Relaxed point defects in GaInTe2 (C2/c)

Each is one defect in a periodic cell, named by the atoms that it adds and removes. Nearby atoms may have rearranged, and its site needn't be the most stable one. Unless it was free, the lattice is the bulk crystal's, which may come from another functional.

Te in place of one In atom (Ga12In11Te25, charge -3), loosely relaxed in r2SCAN+rVV10:
48
Lattice="-0.0017 -8.4656 -7.2858 8.5838 4.2328 -7.2537 8.5872 -4.2328 7.318" pbc="T T T"
Te 8.1 -3.956 -12.884
Te 11.632 -5.589 -11.59
In 7.523 -4.947 -10.186
In 10.048 -5.281 -9.168
Ga 7.207 -1.192 -9.169
Ga 9.684 -1.081 -9.087
Te 2.81 -7.237 -8.093
Te 11.207 -2.991 -7.94
Te 11.072 -7.52 -7.742
Te 6.278 -5.442 -6.818
Te 14.516 -5.142 -6.688
Te 6.088 -1.024 -6.728
Ga 7.224 1.053 -5.533
Ga 9.818 -7.41 -5.362
Ga 7.38 -7.34 -5.445
In 7.224 -3.243 -5.439
In 9.953 -3.108 -5.361
Ga 9.699 1.305 -5.415
In 2.046 -7.379 -5.35
Te 11.256 -5.407 -4.287
Te 11.076 -0.829 -4.112
Te 11.083 -9.373 -4.04
Te 2.618 -4.961 -4.05
Te 6.069 -7.554 -3.12
Te 6.131 0.995 -3.104
Te 14.589 -3.327 -3.046
Te 5.926 -2.964 -2.887
Te 14.163 -7.257 -2.698
In 7.113 -5.292 -1.767
In 9.85 -5.324 -1.805
Ga 7.391 -0.976 -1.808
Ga 9.831 -1.036 -1.784
Ga 9.768 -9.513 -1.687
Ga 7.299 -9.479 -1.624
In 1.204 -0.981 -1.62
In 15.635 -1.143 -1.532
Te 11.154 -3.091 -0.666
Te 2.387 -3.315 -0.509
Te 11.022 -7.508 -0.39
Te 6.108 -0.877 0.547
Te 14.069 -1.468 0.745
Te 5.906 -5.382 0.798
Ga 7.224 -7.521 1.845
Ga 9.676 -7.395 1.919
In 7.171 -3.125 1.916
In 9.9 -3.116 1.893
Te 11.073 -5.392 3.063
Te 5.995 -3.048 4.496

Te in place of one In atom (Ga12In11Te25, charge -5), loosely relaxed in r2SCAN+rVV10:
48
Lattice="-0.0017 -8.4656 -7.2858 8.5838 4.2328 -7.2537 8.5872 -4.2328 7.318" pbc="T T T"
Te 8.179 -3.752 -13.528
Te 11.329 -5.494 -11.592
Ga 7.178 -1.166 -9.212
In 7.212 -5.272 -9.104
In 9.962 -5.226 -9.111
Ga 9.618 -0.816 -9.027
Te 3.275 -7.128 -8.076
Te 11.149 -2.868 -7.987
Te 11.09 -7.514 -7.772
Te 14.502 -5.087 -6.668
Te 6.094 -1.031 -6.732
Te 6.103 -5.428 -6.441
Ga 9.234 2.236 -5.941
In 2.106 -7.245 -5.556
Ga 7.053 1.179 -5.542
Ga 9.839 -7.464 -5.406
In 7.37 -3.157 -5.352
Ga 7.411 -7.482 -5.339
In 10.102 -3.064 -5.348
Te 2.797 -1.203 -4.5
Te 11.245 -5.489 -4.313
Te 11.108 -9.438 -4.078
Te 11.1 -0.788 -4.148
Te 2.535 -4.941 -4.034
Te 14.346 -3.515 -3.169
Te 6.218 -7.78 -3.011
Te 6.204 0.812 -3.028
Te 14.454 -7.406 -2.906
Te 5.971 -3.074 -2.849
In 9.88 -5.323 -1.805
Ga 9.934 -1.083 -1.847
Ga 9.892 -9.732 -1.686
In 7.155 -5.431 -1.742
Ga 7.484 -1.144 -1.732
Ga 7.424 -9.937 -1.454
In 15.61 -1.535 -1.386
Te 11.239 -3.125 -0.702
Te 2.22 -2.926 -0.643
Te 10.991 -7.552 -0.448
Te 6.174 -0.995 0.621
Te 5.908 -5.367 0.806
Te 13.811 -1.354 0.92
Ga 7.232 -7.485 1.889
Ga 9.722 -7.301 1.908
In 9.989 -3.22 1.863
In 7.247 -3.227 2.102
Te 5.876 -3.229 4.556
In 9.618 -4.614 5.235

Te in place of one In atom (Ga12In11Te25, charge -2, atomic moments summing to 0.6 μB), loosely relaxed in r2SCAN+rVV10:
48
Lattice="-0.0017 -8.4656 -7.2858 8.5838 4.2328 -7.2537 8.5872 -4.2328 7.318" pbc="T T T"
Te 7.757 -3.607 -12.236
Te 11.529 -5.537 -11.622
In 7.304 -5.087 -9.44
In 10.031 -5.298 -9.181
Ga 7.225 -1.14 -9.139
Ga 9.701 -1.135 -9.148
Te 2.764 -7.258 -8.128
Te 11.248 -3.015 -8.002
Te 11.128 -7.544 -7.788
Te 14.475 -5.099 -6.756
Te 6.09 -5.43 -6.666
Te 6.147 -0.898 -6.689
In 1.783 -7.442 -5.495
Ga 7.403 -7.35 -5.455
In 7.227 -3.181 -5.452
In 9.961 -3.16 -5.461
Ga 7.335 1.16 -5.459
Ga 9.847 -7.406 -5.435
Ga 9.805 1.163 -5.428
Te 11.273 -5.414 -4.324
Te 11.073 -9.383 -4.092
Te 2.577 -5.075 -4.14
Te 11.072 -0.886 -4.148
Te 6.111 -7.538 -3.135
Te 14.625 -3.296 -3.056
Te 6.108 0.96 -3.1
Te 5.927 -2.997 -2.912
Te 14.084 -7.221 -2.493
Ga 9.745 -9.526 -1.751
In 7.173 -5.286 -1.777
In 9.914 -5.308 -1.82
In 1.324 -1.055 -1.789
Ga 7.379 -1.02 -1.818
Ga 9.829 -1.042 -1.792
Ga 7.286 -9.486 -1.668
In 15.758 -1.088 -1.642
Te 11.227 -3.059 -0.693
Te 2.427 -3.365 -0.564
Te 11.013 -7.546 -0.437
Te 6.113 -0.876 0.539
Te 14.32 -1.281 0.74
Te 5.92 -5.387 0.759
Ga 7.228 -7.519 1.806
In 9.928 -3.142 1.838
Ga 9.681 -7.451 1.876
In 7.196 -3.138 1.873
Te 11.142 -5.444 2.957
Te 5.98 -3.047 4.429

Te in place of one In atom (Ga12In11Te25, charge -4, atomic moments summing to 0.5 μB), loosely relaxed in r2SCAN+rVV10:
48
Lattice="-0.0017 -8.4656 -7.2858 8.5838 4.2328 -7.2537 8.5872 -4.2328 7.318" pbc="T T T"
Te 8.154 -3.786 -13.356
Te 11.384 -5.497 -11.581
Ga 7.202 -1.19 -9.181
In 7.195 -5.235 -9.15
In 9.953 -5.241 -9.129
Ga 9.648 -0.949 -9.022
Te 3.104 -7.226 -8.153
Te 11.186 -2.933 -7.971
Te 11.09 -7.514 -7.786
Te 14.51 -5.107 -6.665
Te 6.091 -1.041 -6.722
Te 6.057 -5.458 -6.489
Ga 9.259 2.213 -5.815
In 2.094 -7.251 -5.524
Ga 7.094 1.118 -5.514
Ga 7.423 -7.458 -5.369
Ga 9.862 -7.424 -5.415
In 7.324 -3.196 -5.362
In 10.062 -3.078 -5.348
Te 2.735 -1.195 -4.481
Te 11.275 -5.455 -4.299
Te 11.076 -0.801 -4.151
Te 11.098 -9.415 -4.1
Te 2.571 -4.943 -4.02
Te 14.498 -3.421 -3.091
Te 6.18 -7.702 -3.046
Te 6.157 0.84 -3.041
Te 14.385 -7.356 -2.883
Te 5.961 -3.066 -2.838
In 1.181 -0.733 -1.998
Ga 9.911 -1.076 -1.852
In 9.896 -5.346 -1.801
Ga 7.462 -1.109 -1.753
Ga 9.876 -9.646 -1.703
In 7.165 -5.402 -1.73
Ga 7.395 -9.765 -1.522
In 15.602 -1.242 -1.468
Te 11.217 -3.124 -0.699
Te 2.217 -3.071 -0.541
Te 11.057 -7.561 -0.438
Te 6.155 -0.965 0.6
Te 5.899 -5.389 0.807
Te 13.919 -1.376 0.841
In 9.959 -3.188 1.846
Ga 7.246 -7.502 1.869
Ga 9.724 -7.361 1.88
In 7.22 -3.205 2.026
Te 5.877 -3.119 4.507

Te in place of one Ga atom (Ga11In12Te25, charge +1), relaxed in r2SCAN+rVV10:
48
Lattice="-0.0017 -8.4656 -7.2858 8.5838 4.2328 -7.2537 8.5872 -4.2328 7.318" pbc="T T T"
Te 11.242 -5.401 -11.635
Te 5.95 -3.016 -10.132
In 9.992 -5.341 -9.085
In 7.247 -5.292 -9.041
Ga 7.433 -1.105 -9.029
Ga 9.882 -1.063 -9.016
Te 2.634 -7.253 -7.998
Te 11.279 -3.064 -7.958
Te 11.138 -7.587 -7.776
Te 14.421 -5.116 -6.7
Te 6.097 -0.872 -6.732
Te 5.89 -5.392 -6.55
In 1.24 -7.436 -5.518
Ga 7.335 -7.367 -5.46
Ga 9.781 -7.412 -5.47
In 15.664 -7.227 -5.431
In 7.211 -3.156 -5.428
In 9.952 -3.174 -5.446
Ga 7.382 1.111 -5.442
Ga 9.834 1.068 -5.43
Te 11.221 -5.457 -4.33
Te 2.861 -1.089 -4.309
Te 10.96 -9.398 -4.101
Te 2.572 -5.271 -4.126
Te 11.065 -0.914 -4.124
Te 6.044 -7.559 -3.127
Te 6.135 0.916 -3.098
Te 14.683 -3.319 -2.975
Te 5.925 -3.037 -2.887
Ga 9.634 -9.601 -1.766
In 7.193 -5.335 -1.818
In 9.934 -5.288 -1.813
In 1.413 -1.094 -1.795
Ga 7.37 -1.06 -1.785
Ga 9.82 -1.067 -1.768
Ga 7.178 -9.523 -1.668
In 15.799 -1.007 -1.561
Te 11.309 -3.066 -0.734
Te 11.107 -7.6 -0.604
Te 2.616 -3.345 -0.495
Te 6.006 -0.833 0.507
Te 5.795 -5.413 0.7
Te 14.444 -1.162 0.893
In 9.941 -3.179 1.765
In 7.146 -3.059 1.8
Ga 10.33 -7.438 1.862
Te 7.86 -6.339 2.448
Te 5.924 -3.082 4.363

Te in place of one Ga atom (Ga11In12Te25, charge -1), loosely relaxed in r2SCAN+rVV10:
48
Lattice="-0.0017 -8.4656 -7.2858 8.5838 4.2328 -7.2537 8.5872 -4.2328 7.318" pbc="T T T"
Te 11.215 -5.338 -11.606
Ga 7.55 -1.051 -9.19
In 7.28 -5.246 -9.073
Ga 10.005 -1.038 -9.054
In 10.011 -5.307 -9.034
Te 2.644 -7.168 -7.929
Te 11.294 -3.069 -7.869
Te 11.066 -7.597 -7.711
Te 6.203 -0.851 -6.862
Te 14.061 -5.375 -6.788
Te 5.909 -5.359 -6.583
In 15.715 -7.201 -5.507
In 7.228 -3.123 -5.457
Ga 7.445 1.097 -5.488
Ga 7.289 -7.357 -5.433
Ga 9.719 -7.37 -5.392
In 1.318 -7.227 -5.41
In 9.961 -3.155 -5.364
Ga 9.879 1.089 -5.413
Ga 2.018 -3.139 -5.164
Te 3.005 -0.903 -4.266
Te 11.101 -5.442 -4.141
Te 11.085 -0.896 -4.052
Te 10.774 -9.398 -4.016
Te 2.957 -5.307 -4.002
Te 14.973 -3.32 -3.314
Te 6.063 -7.543 -3.064
Te 6.131 1.016 -3.15
Te 14.583 -7.217 -2.881
Te 5.93 -2.999 -2.937
In 1.451 -0.961 -1.853
In 15.89 -0.965 -1.895
Ga 7.292 -1.004 -1.805
Ga 9.728 -1.035 -1.739
Ga 7.098 -9.546 -1.607
Ga 9.594 -9.492 -1.562
In 9.735 -5.289 -1.61
In 6.971 -5.302 -1.547
Te 11.162 -3.024 -0.644
Te 11.161 -7.517 -0.492
Te 2.559 -3.197 -0.534
Te 6.035 -0.868 0.55
Te 5.389 -5.273 0.714
Te 14.655 -1.183 0.669
Te 8.126 -7.692 1.734
In 7.006 -3.301 1.759
In 9.778 -3.241 1.856
Te 5.841 -3.03 4.328

Te in place of one Ga atom (Ga11In12Te25, charge -3), loosely relaxed in r2SCAN+rVV10:
48
Lattice="-0.0017 -8.4656 -7.2858 8.5838 4.2328 -7.2537 8.5872 -4.2328 7.318" pbc="T T T"
Te 11.213 -5.351 -11.694
Ga 9.827 -0.97 -9.255
Ga 7.337 -0.785 -9.219
In 10.034 -5.285 -9.118
In 7.303 -5.184 -9.085
Te 2.433 -7.449 -8.145
Te 11.232 -3.004 -8.004
Te 11.148 -7.55 -7.786
Te 14.258 -5.184 -6.781
Te 6.192 -0.873 -6.712
Te 5.963 -5.38 -6.581
In 1.425 -7.209 -5.552
Ga 7.376 -7.38 -5.463
Ga 9.809 -7.38 -5.455
In 10.006 -3.165 -5.464
Ga 9.795 1.117 -5.495
In 15.852 -6.946 -5.378
In 7.272 -3.129 -5.413
Ga 7.362 1.133 -5.38
Te 3.084 -0.985 -4.303
Te 11.203 -5.438 -4.246
Te 11.085 -0.871 -4.152
Te 10.875 -9.427 -4.121
Te 3.001 -5.299 -4.073
Te 6.15 -7.512 -3.102
Te 6.137 0.997 -3.011
Te 6.046 -3.03 -2.871
Te 14.582 -7.149 -2.846
Te 14.141 -3.238 -2.724
Ga 9.814 -1.025 -1.782
Ga 9.701 -9.58 -1.685
In 9.899 -5.352 -1.679
Ga 7.383 -1.016 -1.748
Ga 7.227 -9.488 -1.626
In 15.474 -1.027 -1.629
In 7.139 -5.339 -1.54
Te 11.322 -7.622 -0.686
Te 2.389 -3.186 -0.65
Te 11.143 -3.027 -0.588
Te 6.186 -0.965 0.619
Te 5.493 -5.309 0.659
Te 14.6 -0.991 1.036
Ga 10.67 -7.419 1.872
In 7.078 -3.473 1.92
In 9.827 -3.327 1.905
Te 8.262 -7.416 2.595
Te 5.821 -2.95 4.395
In 9.492 -5.744 4.854

Te in place of one Ga atom (Ga11In12Te25, charge -5), loosely relaxed in r2SCAN+rVV10:
48
Lattice="-0.0017 -8.4656 -7.2858 8.5838 4.2328 -7.2537 8.5872 -4.2328 7.318" pbc="T T T"
Te 11.188 -5.356 -11.705
Te 5.971 -3.077 -10.179
Ga 9.398 -0.224 -9.65
Ga 7.052 -0.841 -9.18
In 10.074 -5.216 -9.086
In 7.343 -5.269 -9.029
Te 11.066 -2.822 -8.124
Te 2.832 -7.142 -7.937
Te 11.149 -7.534 -7.793
Te 14.393 -5.182 -6.782
Te 6.103 -0.926 -6.687
Te 5.98 -5.39 -6.529
In 1.35 -7.231 -5.555
In 10.057 -3.113 -5.567
Ga 9.723 1.187 -5.625
Ga 7.36 -7.481 -5.495
Ga 9.777 -7.315 -5.461
In 15.725 -7.227 -5.477
In 7.335 -3.16 -5.418
Ga 7.275 1.137 -5.386
Te 3.354 -0.883 -4.395
Te 11.237 -5.398 -4.308
Te 11.04 -0.795 -4.238
Te 10.851 -9.38 -4.092
Te 2.799 -5.19 -4.122
Te 6.188 -7.676 -3.101
Te 13.909 -3.374 -2.921
Te 6.06 -3.08 -2.908
Te 6.2 0.903 -2.931
In 9.881 -5.251 -1.767
Ga 9.837 -1.008 -1.835
Ga 7.252 -9.766 -1.676
Ga 7.413 -1.12 -1.669
Ga 9.729 -9.587 -1.648
In 7.128 -5.413 -1.608
In 15.667 -1.619 -1.358
Te 11.225 -7.498 -0.675
Te 2.328 -2.995 -0.749
Te 11.204 -2.993 -0.653
Te 5.451 -5.217 0.549
Te 6.396 -1.196 0.729
Te 14.251 -1.13 1.206
Ga 10.687 -7.167 1.902
In 9.925 -3.285 1.876
In 7.404 -4.313 2.277
Te 8.264 -7.156 2.726
Te 5.944 -3.339 4.491
In 9.703 -4.84 5.055

Te in place of one Ga atom (Ga11In12Te25, charge -2, atomic moments summing to 0.6 μB), loosely relaxed in r2SCAN+rVV10:
48
Lattice="-0.0017 -8.4656 -7.2858 8.5838 4.2328 -7.2537 8.5872 -4.2328 7.318" pbc="T T T"
Te 11.224 -5.341 -11.616
Ga 7.419 -0.929 -9.171
In 9.987 -5.308 -9.06
In 7.261 -5.233 -9.086
Ga 9.888 -0.982 -9.127
Te 2.639 -7.213 -7.968
Te 11.221 -3.016 -7.938
Te 11.073 -7.588 -7.739
Te 14.053 -5.408 -6.86
Te 6.183 -0.869 -6.766
Te 5.943 -5.357 -6.558
In 15.757 -7.108 -5.469
Ga 7.334 -7.36 -5.43
Ga 9.762 -7.387 -5.402
In 1.345 -7.211 -5.427
In 9.977 -3.15 -5.386
In 7.25 -3.119 -5.409
Ga 7.41 1.116 -5.442
Ga 9.843 1.107 -5.408
Te 2.95 -0.965 -4.266
Te 11.155 -5.44 -4.199
Te 10.833 -9.422 -4.057
Te 11.088 -0.882 -4.07
Te 2.946 -5.274 -4.01
Te 6.11 -7.531 -3.063
Te 14.619 -3.284 -3.078
Te 6.116 0.987 -3.101
Te 14.575 -7.194 -2.87
Te 5.978 -3.043 -2.885
In 1.319 -0.965 -1.89
In 15.748 -1.055 -1.82
Ga 7.32 -1.027 -1.787
Ga 9.752 -1.052 -1.746
Ga 7.178 -9.522 -1.603
Ga 9.677 -9.44 -1.559
In 9.851 -5.333 -1.623
In 7.087 -5.35 -1.497
Te 11.379 -7.523 -0.591
Te 11.206 -3.02 -0.649
Te 2.473 -3.188 -0.543
Te 6.088 -0.881 0.573
Te 5.412 -5.255 0.685
Te 14.63 -1.125 0.8
Te 8.122 -7.796 1.652
In 7.038 -3.34 1.789
In 9.799 -3.258 1.834
Ga 10.57 -7.4 1.978
Te 5.89 -3.014 4.351

Te in place of one Ga atom (Ga11In12Te25, charge -4, atomic moments summing to 0.5 μB), relaxed in r2SCAN+rVV10:
48
Lattice="-0.0017 -8.4656 -7.2858 8.5838 4.2328 -7.2537 8.5872 -4.2328 7.318" pbc="T T T"
Te 11.183 -5.362 -11.721
Ga 9.397 -0.312 -9.715
In 10.071 -5.23 -9.097
Ga 7.069 -0.889 -9.119
In 7.338 -5.256 -9.035
Te 11.083 -2.856 -8.121
Te 2.709 -7.205 -7.997
Te 11.16 -7.54 -7.805
Te 14.34 -5.211 -6.8
Te 6.089 -0.939 -6.642
Te 5.961 -5.419 -6.546
In 10.038 -3.118 -5.572
Ga 9.741 1.129 -5.557
Ga 7.384 -7.463 -5.489
Ga 9.811 -7.316 -5.467
In 1.352 -7.225 -5.53
In 15.744 -7.158 -5.436
In 7.31 -3.192 -5.398
Ga 7.301 1.094 -5.344
Te 11.242 -5.379 -4.296
Te 3.254 -0.906 -4.32
Te 11.073 -0.833 -4.213
Te 10.887 -9.373 -4.101
Te 2.85 -5.211 -4.13
Te 6.155 -7.615 -3.121
Te 14.525 -7.294 -2.863
Te 6.045 -3.072 -2.886
Te 6.165 0.928 -2.935
Te 14.035 -3.284 -2.81
In 1.158 -0.831 -2.151
In 9.882 -5.263 -1.761
Ga 9.831 -1.007 -1.831
Ga 7.239 -9.647 -1.684
Ga 9.719 -9.528 -1.673
Ga 7.407 -1.1 -1.687
In 7.124 -5.394 -1.596
In 15.582 -1.301 -1.474
Te 11.263 -7.509 -0.68
Te 2.302 -3.114 -0.717
Te 11.194 -2.998 -0.637
Te 5.435 -5.261 0.559
Te 6.444 -1.191 0.731
Te 14.382 -1.122 1.136
Ga 10.683 -7.22 1.886
In 9.919 -3.255 1.877
In 7.4 -4.288 2.202
Te 8.257 -7.211 2.666
Te 5.941 -3.2 4.394
